Relaxed point defects in SrZnNiP2O8 (P-1)

Each is one defect in a periodic cell, named by the atoms that it adds and removes. Nearby atoms may have rearranged, and its site needn't be the most stable one. Unless it was free, the lattice is the bulk crystal's, which may come from another functional.

One O vacancy (Ni8O63P16Sr8Zn8), relaxed in r2SCAN+U:
103
Lattice="-2.7789 3.2183 8.3577 10.8378 -0.0042 -0.0637 -12.7247 13.5578 0.0713" pbc="T T T"
Ni 5.265 5.575 0.504
Ni -1.097 12.365 0.515
Ni -0.214 5.354 0.647
Ni -6.523 12.353 0.554
O 0.117 2.413 0.718
O 1.863 4.723 0.732
O -3.572 4.786 0.699
O -9.934 11.594 0.726
O -4.511 11.568 0.693
O 5.553 2.424 0.832
O -6.263 9.179 0.9
O -0.836 9.181 0.874
O -1.84 6.584 1.114
O 3.51 6.621 1.097
O -2.814 13.411 1.112
Zn 7.486 2.124 1.179
Zn 1.07 8.807 1.219
Zn -4.341 8.878 1.246
O -8.237 13.423 1.168
Zn 1.998 2.146 1.284
P -3.112 5.903 1.69
P 2.275 5.894 1.69
O 0.996 6.803 1.667
O -4.339 6.876 1.693
P -9.504 12.717 1.726
P -4.074 12.704 1.678
O -10.743 13.68 1.711
O -5.305 13.675 1.659
P -0.455 3.265 1.942
P 4.988 2.965 2.192
O 5.063 4.496 2.185
P -6.843 9.737 2.248
P -1.412 9.749 2.218
O -6.741 11.263 2.236
O -1.304 11.273 2.206
O -1.872 2.697 2.341
O 3.533 2.516 2.424
O -2.884 9.329 2.426
O -8.316 9.31 2.452
O 0.549 2.811 3.049
O -2.819 5.431 3.092
O 2.521 5.469 3.113
O -9.275 12.25 3.142
O -3.844 12.245 3.098
O 5.911 2.363 3.256
O -5.954 9.126 3.334
O -0.528 9.134 3.308
Sr -5.981 6.549 3.811
Sr -0.578 6.623 3.822
Sr -12.366 13.322 3.812
Sr -6.94 13.337 3.784
Sr -3.054 3.426 4.618
Sr 2.324 3.464 4.619
Sr -4.078 10.234 4.633
Sr 1.344 10.239 4.605
O -4.063 7.667 5.025
O 1.305 7.664 5.068
O -10.515 14.428 5.125
O -5.06 14.404 5.09
O 4.615 4.53 5.251
O -0.763 4.589 5.306
O -7.154 11.323 5.334
O -1.726 11.303 5.299
O 3.661 7.467 5.933
O -1.743 7.433 5.992
O -8.14 14.241 5.985
O -2.698 14.242 5.95
O -3.358 5.505 6.115
P -3.229 7.027 6.136
O 2.089 5.522 6.167
P 2.19 7.045 6.152
O -9.708 12.289 6.215
O -4.254 12.279 6.203
P -9.61 13.814 6.202
P -4.166 13.804 6.178
O 0.687 3.132 6.731
O 6.09 3.101 6.68
P -0.543 4.108 6.721
P 4.855 4.07 6.667
O -0.267 9.87 6.743
P -1.514 10.828 6.719
O -5.688 9.897 6.773
P -6.921 10.867 6.752
O -1.809 3.372 7.246
O 3.597 3.36 7.239
Zn -5.739 7.903 7.188
Zn -0.313 7.885 7.205
Zn -12.091 14.699 7.219
Zn -6.67 14.67 7.176
O -2.76 10.113 7.289
O -8.179 10.157 7.327
O -3.834 7.583 7.471
O 1.62 7.601 7.504
O -4.739 14.37 7.524
O 5.287 5.205 7.647
O -10.172 14.367 7.558
O -0.119 5.214 7.737
O -6.486 11.998 7.739
O -1.08 11.962 7.714
Ni -3.54 4.422 7.818
Ni 1.886 4.441 7.857
Ni -9.914 11.205 7.903
Ni -4.454 11.172 7.881
